Relaxed surfaces of PdTe (P63/mmc)

Miller indices refer to the conventional cell with roughly a = 4.2 Å, c = 5.7 Å. A slab's termination, or an adsorbate's site, needn't be the most stable one. Unless it was free, the lattice is the bulk crystal's, which may come from another functional.

A (10-10) slab with O2H added as an adsorbate (HO2Pd12Te12), relaxed in r2SCAN with the first 14 atoms held:
27
Lattice="4.1825 5.7385 0 -4.1825 5.7385 0 0 0 23.9391" pbc="T T F"
Te 0 4.304 5.999
Te 0 10.042 5.999
Pd -2.091 2.887 7.175
Pd 2.091 2.887 7.175
Pd -2.091 5.721 7.175
Pd 2.091 5.721 7.175
Te 0 1.435 8.188
Te 0 7.173 8.188
Te -2.091 4.304 9.6
Te 2.091 4.304 9.6
Pd 0 0 10.72
Pd 0 2.869 10.72
Pd 0 5.739 10.72
Pd 0 8.608 10.72
Te -2.089 7.086 11.897
Te 2.093 7.26 11.897
Te 0.08 4.304 13.163
Te -0.037 10.042 13.161
Pd 2.123 5.751 14.24
Pd -2.06 8.595 14.24
Pd -2.059 2.849 14.267
Pd -2.059 5.758 14.267
Te 0.031 1.452 15.403
Te 0.031 7.156 15.403
O -1.872 4.304 15.915
H 0.535 10.042 16.606
O -2.766 4.304 17.019

A (10-10) slab with O2H added as an adsorbate (HO2Pd12Te12), relaxed in r2SCAN with the first 14 atoms held:
27
Lattice="4.1825 5.7385 0 -4.1825 5.7385 0 0 0 23.9391" pbc="T T F"
Te 0 4.304 5.999
Te 0 10.042 5.999
Pd -2.091 2.887 7.175
Pd 2.091 2.887 7.175
Pd -2.091 5.721 7.175
Pd 2.091 5.721 7.175
Te 0 1.435 8.188
Te 0 7.173 8.188
Te -2.091 4.304 9.6
Te 2.091 4.304 9.6
Pd 0 0 10.72
Pd 0 2.869 10.72
Pd 0 5.739 10.72
Pd 0 8.608 10.72
Te -2.09 7.188 11.837
Te 2.09 7.189 11.842
Te -0.003 4.297 13.206
Te -0.004 10.147 13.28
Pd -2.1 2.908 14.244
Pd 2.109 2.904 14.231
Pd -2.006 5.811 14.271
Pd 1.996 5.817 14.256
Te 0.008 1.53 15.448
Te -0.002 7.267 15.46
O 0.348 3.839 17.161
H -0.545 4.205 17.243
O 0.095 2.431 17.307
